Relaxed structures from a DFT study of C on Ga's site at the As core of the 30° Shockley partial in GaAs (F-43m)

They can include metastable forms and reference structures, such as a clean host or a free molecule. Learned potentials proposed many of the starting structures, and made any amorphous part.

The defect in the dipole's cell (As288CGa287, charge -2, net moment 1 μB), relaxed in r2SCAN:
576
Lattice="21.4436 -19.6645 0.9696 20.3312 19.6645 -0.8532 0 0 16.0337" pbc="T T T"
As 12.496 9.395 -0.368
Ga 28.721 10.226 -0.28
As 17.188 6.123 -0.193
As 24.15 6.125 -0.152
Ga 19.508 6.936 -0.155
Ga 26.454 6.945 -0.204
As 19.491 9.391 -0.162
As 26.424 9.395 -0.2
Ga 14.83 10.209 -0.238
Ga 21.809 10.21 -0.152
As 14.859 12.673 -0.206
Ga 24.212 3.673 -0.102
As 21.815 12.662 -0.109
Ga 17.192 13.486 -0.127
Ga 24.127 13.488 -0.13
As 17.259 15.943 -0.038
As 24.12 15.933 -0.019
Ga 19.594 16.777 -0.004
As 12.826 -0.425 0.055
Ga 26.859 -2.857 0.228
Ga 10.646 -6.181 0.384
As 10.451 -3.731 0.386
As 31.646 -3.585 0.391
Ga 31.626 -6.069 0.49
As 8.372 -7.016 0.63
Ga 6.075 -2.874 0.812
Ga 34.003 -2.807 0.863
As 6.147 -0.416 0.989
Ga 3.915 0.432 1.013
As 41.222 -0.423 1.116
Ga 38.935 0.411 1.167
As 4.222 2.88 1.218
As 34.163 -0.364 1.282
Ga 6.603 3.639 1.273
As 6.647 6.112 1.365
Ga 34.488 3.756 1.501
As 34.526 6.198 1.523
Ga 8.991 6.906 1.54
Ga 11.331 10.246 1.609
As 11.417 2.799 1.681
As 32.189 3 1.672
As 13.686 6.121 1.712
Ga 29.911 7.008 1.673
As 29.892 9.445 1.698
Ga 13.729 3.658 1.784
Ga 27.677 3.687 1.848
As 27.623 6.143 1.791
Ga 16.011 6.938 1.797
As 16.002 9.397 1.782
As 22.961 9.389 1.85
Ga 18.327 10.211 1.839
Ga 25.271 10.208 1.817
As 18.419 2.848 1.894
As 25.381 2.859 1.905
Ga 20.731 3.664 1.911
As 20.675 6.119 1.858
Ga 22.988 6.936 1.854
As 18.343 12.668 1.881
As 25.261 12.656 1.86
Ga 20.665 13.488 1.906
As 23.217 -0.42 2.033
As 30.044 -0.406 1.95
Ga 18.542 0.395 2.037
Ga 25.517 0.405 2
As 20.698 15.943 2.006
Ga 23.009 16.78 2.004
Ga 16.318 -2.871 2.147
As 9.505 -0.58 2.11
As 16.24 -0.419 2.063
Ga 11.697 0.374 2.083
As 18.731 -16.789 2.207
Ga 21.046 -15.96 2.178
As 21.111 -13.504 2.246
As 18.786 -6.951 2.246
Ga 21.097 -6.139 2.238
As 13.995 -3.687 2.182
As 21.036 -3.686 2.163
Ga 23.348 -2.872 2.175
Ga 16.499 -12.663 2.301
Ga 23.434 -12.688 2.258
As 16.502 -10.215 2.313
As 23.455 -10.23 2.279
Ga 18.811 -9.402 2.274
Ga 25.782 -9.422 2.325
As 25.772 -6.962 2.294
Ga 14.127 -6.13 2.303
As 28.054 -3.68 2.275
Ga 30.375 -2.82 2.316
Ga 11.858 -9.376 2.424
As 11.815 -6.919 2.414
Ga 28.097 -6.138 2.369
Ga 32.17 0.66 2.375
As 30.454 -10.273 2.474
As 32.796 -6.938 2.531
Ga 9.53 -2.948 2.542
Ga 7.228 -6.177 2.652
As 7.232 -3.744 2.75
Ga 35.138 -6.152 2.757
As 35.194 -3.692 2.846
Ga 37.552 -2.89 2.946
Ga 7.481 0.411 2.944
As 2.81 -0.419 3.015
Ga 0.537 0.42 3.058
As 37.79 -0.435 3.156
Ga 35.508 0.369 3.246
As 7.776 2.842 3.307
As 35.615 2.859 3.455
Ga 33.375 7.014 3.54
Ga 10.16 3.577 3.606
As 10.163 6.068 3.589
As 12.496 9.402 3.644
Ga 31.084 3.854 3.688
As 31.052 6.268 3.679
Ga 12.491 6.924 3.69
Ga 28.738 10.232 3.726
As 14.926 2.843 3.831
As 28.841 2.866 3.839
As 17.189 6.122 3.819
Ga 26.464 6.952 3.803
As 19.49 9.392 3.847
As 26.434 9.401 3.808
Ga 14.828 10.217 3.774
As 14.849 12.682 3.808
As 21.912 2.851 3.924
Ga 17.244 3.665 3.882
Ga 24.214 3.671 3.904
As 24.158 6.125 3.854
Ga 19.508 6.936 3.856
Ga 21.807 10.21 3.859
As 21.815 12.665 3.901
Ga 17.183 13.487 3.89
Ga 24.128 13.49 3.882
As 19.754 -0.419 4.033
As 26.629 -0.42 4.047
Ga 22.049 0.398 4.024
Ga 28.913 0.385 3.974
As 17.231 15.944 3.99
As 24.16 15.946 3.977
Ga 19.558 16.776 4.024
As 17.538 -3.688 4.148
Ga 19.847 -2.872 4.143
Ga 15.071 0.393 4.07
As 22.181 -16.781 4.18
Ga 17.579 -15.963 4.228
Ga 24.516 -15.954 4.195
Ga 17.617 -6.137 4.244
As 24.532 -3.694 4.201
Ga 26.848 -2.866 4.242
As 12.767 -0.437 4.165
As 17.642 -13.505 4.287
As 24.588 -13.498 4.27
Ga 19.954 -12.684 4.257
Ga 26.928 -12.702 4.327
As 19.969 -10.228 4.274
As 26.957 -10.234 4.344
Ga 15.343 -9.4 4.322
Ga 22.286 -9.413 4.278
As 15.313 -6.954 4.29
As 22.269 -6.958 4.25
Ga 24.589 -6.148 4.281
Ga 12.937 -2.886 4.251
As 13.037 -10.212 4.396
As 29.302 -6.938 4.4
As 31.663 -3.583 4.397
Ga 29.291 -9.416 4.45
Ga 10.684 -6.148 4.477
Ga 31.632 -6.068 4.496
As 10.656 -3.695 4.54
As 8.39 -6.991 4.623
Ga 6.145 -2.904 4.786
Ga 34.045 -2.843 4.858
As 6.319 -0.437 4.929
Ga 32.255 0.655 4.859
Ga 4.032 0.417 5.002
As 41.145 -0.423 5.156
Ga 38.861 0.416 5.216
As 4.236 2.878 5.223
As 34.378 -0.428 5.277
Ga 6.59 3.685 5.291
As 6.644 6.145 5.379
Ga 34.509 3.762 5.476
As 34.533 6.203 5.524
As 32.227 2.98 5.637
Ga 8.991 6.926 5.554
Ga 11.331 10.254 5.621
As 11.381 2.777 5.701
As 13.677 6.107 5.725
Ga 29.904 7.012 5.711
As 29.895 9.444 5.718
Ga 13.719 3.637 5.8
Ga 27.669 3.688 5.827
As 27.618 6.142 5.801
Ga 16.007 6.93 5.807
As 15.999 9.392 5.789
Ga 18.326 10.206 5.849
Ga 25.274 10.204 5.825
As 30.241 -0.348 5.945
As 18.44 2.855 5.903
As 25.374 2.857 5.914
Ga 20.747 3.67 5.919
As 20.683 6.124 5.865
Ga 22.995 6.938 5.859
As 22.964 9.389 5.857
As 18.345 12.663 5.889
As 25.265 12.651 5.869
Ga 20.666 13.486 5.916
As 16.324 -0.426 6.038
Ga 18.604 0.404 6.025
Ga 25.481 0.403 6.036
As 20.716 15.942 6.005
Ga 23.033 16.779 6.003
As 23.194 -0.424 6.055
As 18.712 -16.784 6.223
Ga 21.031 -15.954 6.193
Ga 21.097 -6.14 6.244
As 14.136 -3.717 6.222
As 21.033 -3.688 6.163
Ga 16.42 -2.88 6.17
Ga 23.344 -2.876 6.18
Ga 11.623 0.363 6.219
As 21.103 -13.498 6.258
Ga 16.506 -12.664 6.304
Ga 23.426 -12.678 6.272
As 16.505 -10.217 6.317
As 23.453 -10.221 6.29
Ga 18.813 -9.403 6.28
Ga 25.782 -9.413 6.336
As 18.788 -6.953 6.251
As 25.778 -6.952 6.303
Ga 14.17 -6.165 6.311
As 28.075 -3.659 6.28
Ga 30.401 -2.782 6.314
Ga 11.888 -9.451 6.427
As 11.881 -7.023 6.41
Ga 28.106 -6.123 6.375
As 30.453 -10.26 6.485
As 32.793 -6.932 6.544
Ga 9.529 -3.007 6.622
Ga 7.241 -6.207 6.658
Ga 35.134 -6.147 6.779
As 7.229 -3.771 6.76
As 35.179 -3.687 6.887
Ga 37.532 -2.877 6.977
As 2.84 -0.418 6.977
Ga 0.563 0.421 7.03
Ga 7.341 0.423 7.001
As 9.519 -0.617 7.238
As 37.7 -0.415 7.216
Ga 35.408 0.451 7.338
As 7.758 2.848 7.308
As 35.596 2.911 7.477
Ga 10.157 3.588 7.632
As 10.158 6.075 7.598
Ga 33.378 6.992 7.557
Ga 31.083 3.736 7.676
As 31.071 6.187 7.68
Ga 12.49 6.927 7.701
As 12.497 9.405 7.652
Ga 28.734 10.238 7.737
As 14.949 2.845 7.836
As 28.812 2.889 7.839
As 17.197 6.131 7.827
Ga 26.461 6.947 7.815
As 26.435 9.396 7.817
Ga 14.832 10.214 7.783
As 14.861 12.677 7.815
Ga 28.996 0.444 7.91
As 21.916 2.854 7.938
Ga 17.259 3.676 7.887
Ga 24.218 3.675 7.915
As 24.155 6.128 7.866
Ga 19.517 6.942 7.863
As 19.495 9.397 7.856
Ga 21.812 10.212 7.868
As 21.818 12.666 7.911
Ga 17.194 13.489 7.897
Ga 24.133 13.484 7.892
As 26.697 -0.408 8.026
Ga 15.216 0.401 8.039
Ga 22.038 0.4 8.046
As 17.265 15.945 7.991
As 24.163 15.936 7.984
Ga 19.604 16.775 8.037
As 12.972 -0.467 8.104
As 19.748 -0.418 8.057
As 22.186 -16.781 8.183
Ga 17.577 -15.953 8.248
Ga 24.518 -15.955 8.199
As 17.588 -3.693 8.18
As 24.535 -3.686 8.209
Ga 13.007 -2.932 8.242
Ga 19.88 -2.87 8.163
Ga 26.855 -2.858 8.243
As 17.637 -13.496 8.303
As 24.587 -13.498 8.275
Ga 19.951 -12.679 8.271
Ga 26.924 -12.693 8.345
As 19.968 -10.223 8.287
Ga 15.347 -9.418 8.334
Ga 22.285 -9.408 8.29
As 15.333 -6.975 8.309
As 22.269 -6.952 8.262
Ga 17.63 -6.144 8.258
Ga 24.591 -6.143 8.29
As 13.04 -10.233 8.428
As 26.953 -10.228 8.357
As 29.296 -6.935 8.412
As 10.783 -3.904 8.448
As 31.643 -3.582 8.409
Ga 29.288 -9.411 8.463
Ga 10.754 -6.305 8.459
Ga 31.625 -6.066 8.508
As 8.409 -6.999 8.631
Ga 6.136 -2.903 8.799
Ga 34 -2.804 8.882
As 6.158 -0.43 8.944
Ga 3.918 0.436 9.025
As 41.209 -0.423 9.15
Ga 38.926 0.414 9.195
As 4.224 2.884 9.234
As 34.161 -0.361 9.301
Ga 6.592 3.675 9.307
As 6.642 6.138 9.392
Ga 34.488 3.755 9.523
As 34.526 6.196 9.551
Ga 8.99 6.922 9.57
Ga 11.331 10.252 9.63
As 11.429 2.796 9.69
As 32.189 3 9.692
As 13.692 6.124 9.729
Ga 29.91 7.014 9.692
As 29.9 9.451 9.719
As 9.614 -0.669 9.782
Ga 13.741 3.661 9.803
As 27.625 6.145 9.812
Ga 16.017 6.943 9.816
As 16.007 9.403 9.8
Ga 25.283 10.219 9.832
As 18.435 2.857 9.916
As 25.382 2.861 9.925
Ga 20.743 3.675 9.929
Ga 27.678 3.689 9.867
As 20.684 6.128 9.876
Ga 22.996 6.945 9.871
As 22.973 9.398 9.867
Ga 18.334 10.217 9.86
As 18.355 12.674 9.902
As 25.287 12.666 9.873
Ga 20.68 13.494 9.93
As 30.041 -0.405 9.969
Ga 25.518 0.406 10.021
As 20.759 15.948 10.031
Ga 23.1 16.772 10.046
As 16.312 -0.422 10.083
As 23.22 -0.418 10.057
Ga 11.788 0.37 10.055
Ga 18.592 0.406 10.054
As 18.727 -16.785 10.229
Ga 21.042 -15.957 10.203
As 14.171 -3.727 10.231
As 21.043 -3.684 10.189
Ga 16.436 -2.874 10.179
Ga 23.353 -2.871 10.196
As 21.107 -13.5 10.268
Ga 16.499 -12.663 10.323
Ga 23.43 -12.685 10.284
As 16.503 -10.215 10.339
As 23.451 -10.227 10.301
Ga 18.811 -9.402 10.295
As 18.79 -6.951 10.272
As 25.768 -6.96 10.316
Ga 14.173 -6.168 10.315
Ga 21.1 -6.137 10.259
As 28.049 -3.678 10.293
Ga 30.37 -2.819 10.334
Ga 25.778 -9.419 10.351
Ga 28.093 -6.136 10.388
Ga 32.168 0.66 10.394
As 30.453 -10.261 10.494
Ga 11.89 -9.434 10.461
As 11.886 -7.009 10.474
As 32.796 -6.934 10.549
Ga 9.697 -3.069 10.454
Ga 7.263 -6.178 10.664
As 7.338 -3.744 10.714
Ga 35.138 -6.149 10.776
Ga 7.557 0.389 10.811
As 35.193 -3.69 10.864
Ga 37.551 -2.89 10.967
As 2.838 -0.425 11.032
Ga 0.555 0.416 11.076
As 37.784 -0.435 11.18
Ga 35.503 0.37 11.269
As 7.814 2.816 11.289
As 35.614 2.86 11.478
Ga 10.19 3.568 11.64
As 10.169 6.061 11.6
Ga 33.378 7.01 11.576
Ga 31.083 3.857 11.707
As 31.051 6.271 11.698
Ga 12.493 6.923 11.709
As 12.499 9.402 11.66
Ga 28.752 10.277 11.745
As 14.925 2.839 11.847
As 17.193 6.126 11.836
Ga 26.471 6.971 11.822
As 26.45 9.425 11.825
Ga 14.829 10.218 11.792
As 14.853 12.683 11.824
As 21.917 2.858 11.944
As 28.841 2.868 11.858
Ga 17.24 3.668 11.899
Ga 24.218 3.68 11.923
As 24.166 6.136 11.873
Ga 19.513 6.943 11.873
As 19.502 9.401 11.865
Ga 21.822 10.224 11.877
As 21.846 12.681 11.92
Ga 17.187 13.489 11.906
Ga 24.166 13.511 11.901
Ga 28.911 0.386 11.993
As 17.245 15.945 12.002
As 24.31 15.962 12.018
Ga 19.579 16.772 12.032
As 12.81 -0.489 12.108
As 19.76 -0.414 12.068
As 26.627 -0.419 12.068
Ga 15.08 0.386 12.051
Ga 22.053 0.404 12.05
As 22.19 -16.784 12.198
Ga 24.527 -15.961 12.219
As 17.568 -3.684 12.209
As 24.529 -3.692 12.226
Ga 12.894 -2.961 12.161
Ga 19.867 -2.867 12.183
Ga 17.577 -15.96 12.25
As 17.64 -13.502 12.311
As 24.591 -13.504 12.29
Ga 19.951 -12.681 12.279
As 19.966 -10.225 12.298
Ga 22.283 -9.41 12.3
As 15.318 -6.951 12.336
As 22.266 -6.955 12.275
Ga 17.62 -6.134 12.274
Ga 24.586 -6.146 12.303
Ga 26.846 -2.865 12.263
Ga 26.932 -12.709 12.365
As 13.046 -10.221 12.45
As 26.957 -10.239 12.369
Ga 15.346 -9.395 12.353
As 29.3 -6.937 12.419
Ga 10.729 -6 12.42
As 31.659 -3.583 12.414
Ga 29.29 -9.415 12.473
Ga 31.63 -6.068 12.514
As 8.449 -6.943 12.637
As 10.629 -3.583 12.597
Ga 6.358 -2.888 12.821
Ga 34.04 -2.844 12.874
As 6.431 -0.427 12.878
Ga 32.252 0.656 12.878
Ga 4.107 0.402 12.989
As 41.156 -0.426 13.169
Ga 38.87 0.415 13.232
As 4.264 2.862 13.236
As 34.373 -0.429 13.297
Ga 6.635 3.615 13.319
As 6.663 6.096 13.397
Ga 34.509 3.763 13.501
As 34.534 6.203 13.556
Ga 8.998 6.91 13.57
Ga 11.331 10.249 13.636
As 11.356 2.667 13.695
As 32.227 2.981 13.655
As 13.669 6.082 13.735
Ga 29.905 7.025 13.727
As 29.893 9.459 13.734
Ga 13.67 3.597 13.812
Ga 27.669 3.693 13.844
As 27.619 6.149 13.818
Ga 15.995 6.922 13.822
As 15.999 9.387 13.804
Ga 25.301 10.252 13.84
As 18.432 2.858 13.92
As 25.375 2.86 13.933
Ga 20.742 3.675 13.936
As 20.689 6.132 13.882
Ga 23.002 6.955 13.875
As 22.987 9.414 13.875
Ga 18.326 10.206 13.864
As 18.352 12.664 13.902
As 25.324 12.716 13.889
Ga 20.675 13.489 13.926
As 30.24 -0.348 13.963
Ga 18.569 0.404 14.046
As 20.741 15.945 14.008
Ga 23.069 16.777 13.999
As 16.279 -0.418 14.062
As 23.191 -0.421 14.081
Ga 11.417 0.136 14.081
Ga 25.48 0.405 14.057
As 18.718 -16.786 14.239
Ga 21.038 -15.959 14.211
As 14.069 -3.684 14.222
As 21.032 -3.685 14.204
Ga 16.364 -2.871 14.193
Ga 23.343 -2.873 14.209
As 21.106 -13.502 14.276
Ga 16.504 -12.658 14.329
Ga 23.428 -12.681 14.29
As 16.503 -10.21 14.349
As 23.454 -10.223 14.307
Ga 18.81 -9.399 14.306
As 25.779 -6.953 14.322
As 18.784 -6.948 14.283
Ga 14.137 -6.124 14.339
Ga 21.094 -6.138 14.27
As 28.075 -3.66 14.298
Ga 30.401 -2.783 14.332
Ga 11.87 -9.387 14.449
Ga 25.783 -9.414 14.356
As 11.835 -6.948 14.41
Ga 28.107 -6.124 14.394
As 30.455 -10.271 14.501
As 32.793 -6.936 14.559
Ga 7.322 -6.117 14.679
Ga 35.133 -6.149 14.794
As 35.179 -3.689 14.898
As 7.428 -3.636 14.926
Ga 37.532 -2.879 14.983
As 2.884 -0.42 14.969
Ga 7.4 0.286 15.046
Ga 0.596 0.415 15.03
As 37.704 -0.418 15.228
C 9.153 -2.854 15.284
As 7.797 2.745 15.336
As 9.428 -1.002 15.396
Ga 35.41 0.447 15.354
As 35.599 2.906 15.495
Ga 10.17 3.548 15.62
As 10.163 6.045 15.607
Ga 33.368 7.016 15.576
Ga 31.084 3.74 15.691
As 31.07 6.191 15.693
Ga 12.488 6.915 15.709
As 14.922 2.836 15.848
Ga 28.998 0.446 15.926
As 28.813 2.891 15.855
Ga 17.234 3.666 15.9
As 26.699 -0.408 16.043
As 21.908 2.851 15.953
As 19.718 -0.417 16.078
Ga 15.102 0.385 16.05
Ga 22.017 0.398 16.066
As 22.199 -16.786 16.195
Ga 24.533 -15.964 16.209
As 17.535 -3.682 16.207
As 24.54 -3.686 16.229
Ga 12.799 -2.871 16.175
Ga 19.842 -2.868 16.189
Ga 17.58 -15.956 16.263
As 17.641 -13.499 16.319
As 24.595 -13.506 16.285
Ga 19.953 -12.681 16.287
As 19.971 -10.225 16.304
Ga 22.288 -9.409 16.307
As 22.273 -6.954 16.279
As 15.301 -6.947 16.335
Ga 17.606 -6.133 16.281
Ga 24.593 -6.142 16.308
Ga 26.937 -12.713 16.352
As 13.023 -10.198 16.444
As 26.959 -10.243 16.369
Ga 15.334 -9.394 16.358
As 29.298 -6.941 16.427
Ga 29.29 -9.419 16.477
